Relaxed structures: I4/mmm In(101) on Fm-3m HoAs(100)

5 cells of In(101) on 3 of HoAs(100), with [1-3-1] along [001]; the film is strained by +4.1% and +0.4% in the plane and −3.7% along its normal. The learned potential PET-MAD placed the film on the substrate, for up to three pairs of terminations. DFT then relaxed up to 6 Å on each side of the interface, with the rest of the substrate held and the rest of the film rigid, and the same atoms of each slab alone.

The interface (As12Ho12In25), relaxed in r2SCAN+rVV10:
49
Lattice="4.0753 4.0753 0 -8.1507 4.0753 0 0 0 35.84" pbc="T T F"
As -0.001 0.005 6.866
As -4.076 4.081 6.866
As -0.001 4.081 6.866
Ho -2.04 2.044 7.009
Ho 2.035 2.044 7.009
Ho -2.04 6.12 7.009
Ho -0.001 0.004 9.812
As -2.04 2.042 9.841
As 2.035 2.042 9.841
Ho -4.076 4.079 9.812
Ho -0.001 4.079 9.812
As -2.04 6.117 9.841
As -0.006 0.003 12.7
Ho -2.044 2.041 12.7
Ho 2.033 2.039 12.699
As -4.08 4.08 12.685
As -0.004 4.077 12.7
Ho -2.043 6.115 12.684
Ho 0.003 0.017 15.532
Ho -4.073 4.086 15.497
Ho 0.011 4.087 15.533
As -2.03 2.054 15.606
As 2.043 2.053 15.598
As -2.032 6.123 15.567
In -3.004 2.493 18.369
In -5.733 5.148 18.356
In -2.351 5.869 18.36
In 0.1 3.403 18.815
In 3.342 4.172 18.799
In -5.037 3.188 21.099
In 0.779 1.54 21.325
In -1.814 4.059 21.268
In 1.49 4.937 21.326
In -4.175 6.386 21.268
In -1.126 2.246 23.897
In 2.134 3.062 23.897
In -6.831 3.877 23.897
In -3.571 4.692 23.897
In -0.311 5.507 23.897
In -0.561 0.331 26.436
In -3.006 2.776 26.436
In 0.254 3.592 26.436
In -5.451 5.222 26.436
In -2.191 6.037 26.436
In 0.823 1.7 29.08
In -4.882 3.33 29.08
In -1.622 4.145 29.08
In 1.638 4.96 29.08
In -4.067 6.59 29.08

The strained slab of I4/mmm In(101) alone (In25), relaxed in r2SCAN+rVV10:
25
Lattice="4.0753 4.0753 0 -8.1507 4.0753 0 0 0 24" pbc="T T F"
In -3.21 2.562 6.749
In 0.05 3.377 6.749
In 3.31 4.193 6.749
In -5.656 5.008 6.749
In -2.395 5.823 6.749
In 0.684 1.549 9.396
In -5.021 3.179 9.396
In -1.761 3.994 9.396
In 1.499 4.809 9.396
In -4.206 6.439 9.396
In -1.221 2.166 11.994
In 2.04 2.981 11.994
In -6.926 3.796 11.994
In -3.666 4.611 11.994
In -0.406 5.426 11.994
In -3.101 2.696 14.534
In 0.16 3.511 14.534
In 3.42 4.326 14.534
In -5.546 5.141 14.534
In -2.286 5.957 14.534
In 0.729 1.619 17.177
In -4.977 3.249 17.177
In -1.717 4.064 17.177
In 1.544 4.88 17.177
In -4.162 6.51 17.177
